Relaxed structures: Sr2MgSb2

In Sr2MgSb2, a fraction x of the Sb atoms was replaced by As. Every composition used one cell of 10 atoms with 4 of these sites, and the atoms and the lattice relaxed.

Sr2MgSb2 (Cmc21), relaxed in WC (SIESTA):
{"group": "Cmc2_1", "cell": {"a": 4.762, "b": 17.768, "c": 7.892}, "sites": [["Mg", "4a", 0, 0.405, 0.8441], ["Sb", "4a", 0, 0.1728, 0.2528], ["Sb", "4a", 0, 0.4349, 0.2136], ["Sr", "4a", 0, 0.0288, 0.0014], ["Sr", "4a", 0, 0.2028, 0.6703]]}

Sr4Mg2Sb3As (Cm), relaxed in PBEsol (our DFT code):
{"group": "Cm", "cell": {"a": 17.267, "b": 4.631, "c": 7.985, "beta": 90.4}, "sites": [["As", "2a", 0.3316, 0.5, 0.7658], ["Mg", "2a", 0.0934, 0.5, 0.3501], ["Mg", "2a", 0.4028, 0, 0.8451], ["Sb", "2a", 0.0648, 0.5, 0.7113], ["Sb", "2a", 0.1746, 0, 0.2624], ["Sb", "2a", 0.4336, 0, 0.2102], ["Sr", "2a", 0.0319, 0, 0.0017], ["Sr", "2a", 0.2106, 0, 0.6674], ["Sr", "2a", 0.2951, 0.5, 0.1439], ["Sr", "2a", 0.4616, 0.5, 0.5065]]}

Sr4Mg2Sb3As (Cm), relaxed in WC (SIESTA):
{"group": "Cm", "cell": {"a": 17.334, "b": 4.652, "c": 8.01, "beta": 90.4}, "sites": [["As", "2a", 0.331, 0.5, 0.7645], ["Mg", "2a", 0.0933, 0.5, 0.35], ["Mg", "2a", 0.403, 0, 0.8453], ["Sb", "2a", 0.0655, 0.5, 0.7128], ["Sb", "2a", 0.1751, 0, 0.2608], ["Sb", "2a", 0.4329, 0, 0.2118], ["Sr", "2a", 0.0319, 0, 0.0026], ["Sr", "2a", 0.2109, 0, 0.6658], ["Sr", "2a", 0.2947, 0.5, 0.1432], ["Sr", "2a", 0.4616, 0.5, 0.5075]]}

Sr2MgSbAs (Cmc21), relaxed in PBEsol (our DFT code):
{"group": "Cmc2_1", "cell": {"a": 4.532, "b": 16.894, "c": 7.992}, "sites": [["As", "4a", 0, 0.1707, 0.2681], ["Mg", "4a", 0, 0.4032, 0.8495], ["Sb", "4a", 0, 0.4324, 0.2117], ["Sr", "4a", 0, 0.039, 0.0079], ["Sr", "4a", 0, 0.2132, 0.645]]}

Sr2MgSbAs (Cmc21), relaxed in WC (SIESTA):
{"group": "Cmc2_1", "cell": {"a": 4.555, "b": 16.972, "c": 8.016}, "sites": [["As", "4a", 0, 0.1712, 0.2668], ["Mg", "4a", 0, 0.4034, 0.8492], ["Sb", "4a", 0, 0.4319, 0.2131], ["Sr", "4a", 0, 0.0389, 0.0088], ["Sr", "4a", 0, 0.2133, 0.6443]]}

Sr4Mg2SbAs3 (Cm), relaxed in PBEsol (our DFT code):
{"group": "Cm", "cell": {"a": 16.772, "b": 4.473, "c": 7.824, "beta": 90.62}, "sites": [["As", "2a", 0.1727, 0, 0.2651], ["As", "2a", 0.3297, 0.5, 0.769], ["As", "2a", 0.4375, 0, 0.2056], ["Mg", "2a", 0.0952, 0.5, 0.3425], ["Mg", "2a", 0.4034, 0, 0.8578], ["Sb", "2a", 0.0651, 0.5, 0.7095], ["Sr", "2a", 0.0348, 0, 0.0109], ["Sr", "2a", 0.2102, 0, 0.6538], ["Sr", "2a", 0.2928, 0.5, 0.1532], ["Sr", "2a", 0.4586, 0.5, 0.497]]}

Sr4Mg2SbAs3 (Cm), relaxed in WC (SIESTA):
{"group": "Cm", "cell": {"a": 16.843, "b": 4.495, "c": 7.853, "beta": 90.63}, "sites": [["As", "2a", 0.1732, 0, 0.2639], ["As", "2a", 0.3292, 0.5, 0.7678], ["As", "2a", 0.4369, 0, 0.2071], ["Mg", "2a", 0.0949, 0.5, 0.3422], ["Mg", "2a", 0.4035, 0, 0.858], ["Sb", "2a", 0.0657, 0.5, 0.7107], ["Sr", "2a", 0.0348, 0, 0.0115], ["Sr", "2a", 0.2104, 0, 0.6527], ["Sr", "2a", 0.2927, 0.5, 0.1524], ["Sr", "2a", 0.4586, 0.5, 0.4981]]}

Sr2MgAs2 (Cmc21), relaxed in WC (SIESTA):
{"group": "Cmc2_1", "cell": {"a": 4.434, "b": 16.722, "c": 7.666}, "sites": [["As", "4a", 0, 0.173, 0.264], ["As", "4a", 0, 0.4388, 0.2052], ["Mg", "4a", 0, 0.4051, 0.8498], ["Sr", "4a", 0, 0.0369, 0.0013], ["Sr", "4a", 0, 0.2039, 0.6619]]}
